Relaxed structures: R-3m RbNdS2(10-11) on I4/m Ga2Te5(101)

4 cells of RbNdS2(10-11) on 3 of Ga2Te5(101), with [1-210] along [010]; the film is strained by +2.3% and −4.5% in the plane and +0.0% along its normal. The learned potential PET-MAD placed the film on the substrate, for up to three pairs of terminations. DFT then relaxed up to 6 Å on each side of the interface, with the rest of the substrate held and the rest of the film rigid, and the same atoms of each slab alone.

The interface (30 Ga, 24 Nd, 24 Rb, 48 S and 75 Te atoms), relaxed in r2SCAN+rVV10:
201
Lattice="-4.8492 6.383 0 -10.1782 -12.766 0 0 0 61.44" pbc="T T F"
Te -13.353 -8.279 6.669
Te -6.728 -8.279 6.669
Te -4.951 -1.896 6.669
Te -10.257 -10.968 7.665
Te -8.481 -4.585 7.665
Te -6.705 1.798 7.665
Ga -12.717 -3.626 8.107
Ga -6.092 -3.626 8.107
Ga -4.316 2.756 8.107
Te -11.17 -8.199 8.467
Te -9.393 -1.816 8.467
Te -2.768 -1.816 8.467
Te -11.7 -5.432 9.697
Te -5.074 -5.432 9.697
Te -3.298 0.951 9.697
Ga -14.313 -5.763 9.925
Ga -7.688 -5.763 9.925
Ga -5.911 0.62 9.925
Te -8.493 -8.209 10.336
Te -6.717 -1.825 10.336
Te -4.94 4.558 10.336
Te -10.42 -11.085 12.167
Te -8.644 -4.702 12.167
Te -6.867 1.681 12.167
Ga -9.459 -7.186 12.583
Ga -7.682 -0.803 12.583
Ga -1.057 -0.803 12.583
Te -12.07 -7.457 12.921
Te -10.293 -1.074 12.921
Te -3.668 -1.074 12.921
Te -12.771 -4.669 13.886
Te -6.146 -4.669 13.886
Te -4.369 1.714 13.886
Te -8.624 -8.264 14.852
Te -6.847 -1.881 14.852
Te -5.071 4.502 14.852
Ga -11.235 -8.535 15.189
Ga -9.459 -2.152 15.189
Ga -2.833 -2.152 15.189
Te -10.273 -4.636 15.606
Te -8.497 1.747 15.606
Te -1.871 1.747 15.606
Te -12.196 -7.401 17.379
Te -10.42 -1.018 17.379
Te -3.795 -1.018 17.379
Ga -11.235 -3.502 17.796
Ga -4.609 -3.502 17.796
Ga -2.833 2.881 17.796
Te -8.997 -10.156 18.133
Te -7.221 -3.773 18.133
Te -5.444 2.61 18.133
Te -9.698 -7.368 19.099
Te -7.922 -0.985 19.099
Te -1.297 -0.985 19.099
Te -10.4 -4.58 20.064
Te -3.774 -4.58 20.064
Te -1.998 1.803 20.064
Ga -13.011 -4.851 20.402
Ga -6.386 -4.851 20.402
Ga -4.609 1.532 20.402
Te -13.826 -7.335 20.819
Te -7.2 -7.335 20.819
Te -5.424 -0.952 20.819
Te -9.123 -10.1 22.592
Te -7.347 -3.717 22.592
Te -5.571 2.666 22.592
Ga -14.787 -6.201 23.008
Ga -8.162 -6.201 23.008
Ga -6.386 0.182 23.008
Te -10.773 -6.472 23.346
Te -8.997 -0.089 23.346
Te -2.371 -0.089 23.346
Te -11.475 -3.684 24.311
Te -4.849 -3.684 24.311
Te -3.073 2.699 24.311
Te -13.953 -7.279 25.277
Te -7.327 -7.279 25.277
Te -5.551 -0.896 25.277
Ga -9.938 -7.55 25.615
Ga -8.162 -1.167 25.615
Ga -1.536 -1.167 25.615
Te -10.753 -10.034 26.031
Te -8.977 -3.651 26.031
Te -7.2 2.732 26.031
Te -2.872 -0.084 27.615
Te -9.053 -0.079 27.838
Te -10.78 -6.517 28.002
Ga -9.903 -2.502 28.216
Ga -11.666 -8.965 28.283
Ga -3.363 -2.589 28.256
Te -4.096 3.482 28.446
Te -7.665 -9.274 28.537
Te -5.93 -2.967 28.762
Te -14.79 -6.617 29.562
Te -8.061 -6.507 29.734
Te -6.468 -0.146 29.674
Ga -2.943 1.483 29.843
Ga -11.539 -4.705 30.173
Te -7.264 2.694 30.432
Te -10.877 -10.149 30.489
Te -9.122 -3.69 30.496
Ga -4.967 -3.968 31.046
Te -5.655 -6.465 31.428
Te -4.143 -0.064 31.427
Te -12.953 -6.252 31.752
Rb -4.768 3.225 32.743
S -5.296 -2.866 33.022
Rb -8.72 -5.829 33.172
S -9.53 -8.768 33.796
S -7.042 0.86 33.876
S -11.699 -5.407 34.118
Nd -9.542 -11.276 34.738
Nd -4.723 -5.074 34.726
Nd -7.155 -1.723 34.775
Nd -11.89 -8.073 34.887
S -4.488 5.117 35.526
S -2.08 1.968 35.585
S -9.707 -1.295 35.673
S -7.315 -4.436 35.752
Rb -2.963 -1.192 35.776
Rb -5.351 2.001 36.439
Rb -7.995 -7.626 36.461
Rb -10.45 -4.303 36.66
S -3.77 -4.296 37.26
S -6.138 -1.124 37.268
S -8.833 -10.72 37.373
S -11.213 -7.503 37.456
Nd -11.461 -10.21 38.286
Nd -13.898 -6.999 38.285
Nd -6.352 -3.78 38.297
Nd -8.774 -0.571 38.311
S -6.553 -6.475 39.256
S -8.977 -3.284 39.256
S -1.463 -0.092 39.256
S -3.888 3.099 39.256
Rb -9.731 -6.318 40.08
Rb -12.156 -3.127 40.08
Rb -4.642 0.065 40.08
Rb -7.067 3.256 40.08
S -10.488 -9.354 40.901
S -12.912 -6.162 40.901
S -5.399 -2.971 40.901
S -7.823 0.221 40.901
Nd -10.69 -12.079 41.872
Nd -13.114 -8.887 41.872
Nd -5.6 -5.696 41.872
Nd -8.025 -2.504 41.872
S -8.229 -5.232 42.843
S -10.653 -2.04 42.843
S -3.139 1.151 42.843
S -5.564 4.343 42.843
Rb -8.983 -8.266 43.667
Rb -11.407 -5.075 43.667
Rb -3.894 -1.883 43.667
Rb -6.318 1.308 43.667
S -9.739 -11.302 44.489
S -12.164 -8.11 44.489
S -4.65 -4.919 44.489
S -7.075 -1.727 44.489
Nd -7.277 -4.452 45.46
Nd -9.701 -1.261 45.46
Nd -2.187 1.931 45.46
Nd -4.612 5.122 45.46
S -7.48 -7.18 46.431
S -9.905 -3.988 46.431
S -2.391 -0.797 46.431
S -4.816 2.395 46.431
Rb -8.234 -10.214 47.255
Rb -10.659 -7.023 47.255
Rb -3.145 -3.832 47.255
Rb -5.57 -0.64 47.255
S -11.415 -10.058 48.076
S -13.84 -6.867 48.076
S -6.326 -3.675 48.076
S -8.751 -0.484 48.076
Nd -6.529 -6.373 49.108
Nd -8.974 -3.189 49.098
Nd -1.46 0.003 49.098
Nd -3.865 3.202 49.108
S -9.231 -5.918 50.006
S -11.668 -2.706 50.014
S -4.154 0.485 50.014
S -6.566 3.657 50.006
Rb -10.009 -9.063 51.026
Rb -12.49 -5.819 51
Rb -4.976 -2.628 51
Rb -7.344 0.512 51.026
S -8.195 -2.579 51.806
S -0.682 0.613 51.806
S -5.697 -5.767 51.874
S -3.032 3.808 51.874
Nd -8.455 -5.307 52.637
Nd -5.791 4.268 52.637
Nd -10.923 -2.177 52.682
Nd -3.41 1.015 52.682
S -10.924 -4.722 53.7
S -3.411 -1.53 53.7
S -8.485 -7.815 53.755
S -5.82 1.76 53.755
Rb -11.53 -7.68 54.64
Rb -4.016 -4.489 54.64

The strained slab of R-3m RbNdS2(10-11) alone (24 Nd, 24 Rb and 48 S atoms), relaxed in r2SCAN+rVV10:
96
Lattice="-4.8492 6.383 0 -10.1782 -12.766 0 0 0 35.84" pbc="T T F"
Rb -9.035 -5.805 7.011
Rb -6.371 3.769 7.012
S -9.644 -8.77 7.989
S -12.07 -5.647 7.95
S -4.556 -2.455 7.951
S -6.981 0.804 7.988
Nd -9.591 -11.27 9.075
Nd -12.047 -8.124 9.109
Nd -4.534 -4.932 9.109
Nd -6.927 -1.696 9.075
S -7.285 -4.474 9.806
S -4.62 5.1 9.806
S -9.632 -1.268 9.892
S -2.118 1.923 9.891
Rb -7.995 -7.613 10.621
Rb -10.489 -4.35 10.598
Rb -2.975 -1.158 10.6
Rb -5.33 1.961 10.619
S -8.847 -10.736 11.657
S -11.287 -7.523 11.666
S -3.773 -4.331 11.666
S -6.183 -1.162 11.657
Nd -13.958 -7.049 12.549
Nd -6.444 -3.857 12.549
Nd -11.514 -10.231 12.554
Nd -8.85 -0.656 12.554
S -6.63 -6.538 13.515
S -9.054 -3.346 13.515
S -1.54 -0.155 13.515
S -3.965 3.037 13.515
Rb -9.808 -6.381 14.339
Rb -12.233 -3.189 14.339
Rb -4.719 0.002 14.339
Rb -7.144 3.194 14.339
S -10.565 -9.416 15.16
S -12.989 -6.225 15.16
S -5.476 -3.033 15.16
S -7.9 0.158 15.16
Nd -5.677 -5.758 16.131
Nd -8.102 -2.567 16.131
Nd -0.588 0.625 16.131
Nd -3.013 3.816 16.131
S -8.306 -5.294 17.103
S -10.73 -2.103 17.103
S -3.216 1.089 17.103
S -5.641 4.28 17.103
Rb -9.06 -8.329 17.926
Rb -11.484 -5.137 17.926
Rb -3.971 -1.946 17.926
Rb -6.395 1.246 17.926
S -9.816 -11.364 18.748
S -12.241 -8.173 18.748
S -4.727 -4.981 18.748
S -7.152 -1.79 18.748
Nd -7.354 -4.515 19.719
Nd -9.778 -1.323 19.719
Nd -2.264 1.868 19.719
Nd -4.689 5.06 19.719
S -7.557 -7.242 20.69
S -9.982 -4.051 20.69
S -2.468 -0.859 20.69
S -4.893 2.332 20.69
Rb -8.311 -10.277 21.514
Rb -10.736 -7.085 21.514
Rb -3.222 -3.894 21.514
Rb -5.647 -0.702 21.514
S -11.492 -10.121 22.335
S -13.917 -6.929 22.335
S -6.403 -3.738 22.335
S -8.828 -0.546 22.335
Nd -6.606 -6.435 23.367
Nd -9.051 -3.251 23.357
Nd -1.537 -0.06 23.357
Nd -3.942 3.139 23.367
S -9.308 -5.98 24.265
S -11.745 -2.769 24.273
S -4.231 0.423 24.273
S -6.643 3.594 24.265
Rb -10.086 -9.125 25.285
Rb -12.567 -5.882 25.259
Rb -5.053 -2.69 25.259
Rb -7.421 0.449 25.285
S -5.774 -5.829 26.133
S -8.272 -2.641 26.065
S -0.759 0.55 26.065
S -3.109 3.745 26.133
Nd -8.532 -5.369 26.896
Nd -11 -2.239 26.941
Nd -3.487 0.952 26.941
Nd -5.868 4.205 26.896
S -8.562 -7.877 28.014
S -11.001 -4.784 27.959
S -3.487 -1.593 27.959
S -5.897 1.697 28.014
Rb -11.607 -7.743 28.899
Rb -4.093 -4.551 28.899
